Relaxed structures: Pm-3m FeCo(110) on I4/mmm Pa(110)

4 cells of FeCo(110) on 5 of Pa(110), with [001] along [1-10]; the film is strained by −0.6% and −2.2% in the plane and +1.5% along its normal. The learned potential PET-MAD placed the film on the substrate, for up to three pairs of terminations. DFT then relaxed up to 6 Å on each side of the interface, with the rest of the substrate held and the rest of the film rigid, and the same atoms of each slab alone.

The slab of I4/mmm Pa(110) alone (25 Pa atoms), relaxed in r2SCAN+rVV10:
25
Lattice="0 5.531 0 -7.9508 2.7655 0 0 0 25.6" pbc="T T F"
Pa -4.769 2.764 7.09
Pa -1.589 2.764 7.09
Pa -6.359 5.53 7.09
Pa -3.179 5.53 7.09
Pa -7.949 8.295 7.09
Pa -6.36 2.76 9.853
Pa -3.179 2.76 9.853
Pa -7.95 5.526 9.853
Pa -4.769 5.526 9.853
Pa -1.589 5.526 9.853
Pa 0 0 12.615
Pa -4.771 2.765 12.615
Pa -1.59 2.765 12.615
Pa -6.361 5.531 12.615
Pa -3.18 5.531 12.615
Pa -6.371 2.796 15.357
Pa -3.191 2.798 15.351
Pa -0.013 2.8 15.354
Pa -4.782 5.563 15.354
Pa -1.606 5.563 15.36
Pa -7.94 2.779 18.046
Pa -1.584 2.78 18.044
Pa -6.352 5.547 18.044
Pa -3.175 5.545 18.043
Pa -4.764 2.78 18.052

The strained slab of Pm-3m FeCo(110) alone (24 Co and 24 Fe atoms), relaxed in r2SCAN+rVV10:
48
Lattice="0 5.531 0 -7.9508 2.7655 0 0 0 24" pbc="T T F"
Fe -5.598 2.953 6.945
Fe -1.623 2.953 6.945
Fe -5.598 5.718 6.945
Fe -1.622 5.718 6.945
Co -3.61 1.57 7.041
Co -7.585 4.335 7.041
Co -3.61 4.335 7.041
Co -7.585 7.101 7.041
Co -1.622 1.57 8.981
Fe -7.585 2.953 8.962
Fe -3.61 2.953 8.962
Co -5.597 4.335 8.981
Co -1.622 4.335 8.981
Fe -7.585 5.718 8.962
Fe -3.61 5.718 8.962
Co -5.597 7.101 8.981
Co -3.611 1.57 11.001
Fe -5.599 2.953 10.998
Fe -1.624 2.953 10.998
Co -7.587 4.335 11.001
Co -3.611 4.335 11.001
Fe -5.599 5.718 10.998
Fe -1.624 5.718 10.998
Co -7.587 7.101 11.001
Co -1.624 1.57 13.015
Fe -7.587 2.953 13.015
Fe -3.611 2.953 13.015
Co -5.599 4.335 13.015
Co -1.624 4.335 13.015
Fe -7.587 5.718 13.015
Fe -3.611 5.718 13.015
Co -5.599 7.101 13.015
Co -3.611 1.57 15.046
Fe -5.599 2.953 15.046
Fe -1.624 2.953 15.046
Co -7.587 4.335 15.046
Co -3.611 4.335 15.046
Fe -5.599 5.718 15.046
Fe -1.624 5.718 15.046
Co -7.587 7.101 15.046
Co -1.624 1.57 17.076
Fe -7.587 2.953 17.076
Fe -3.611 2.953 17.076
Co -5.599 4.335 17.076
Co -1.624 4.335 17.076
Fe -7.587 5.718 17.076
Fe -3.611 5.718 17.076
Co -5.599 7.101 17.076
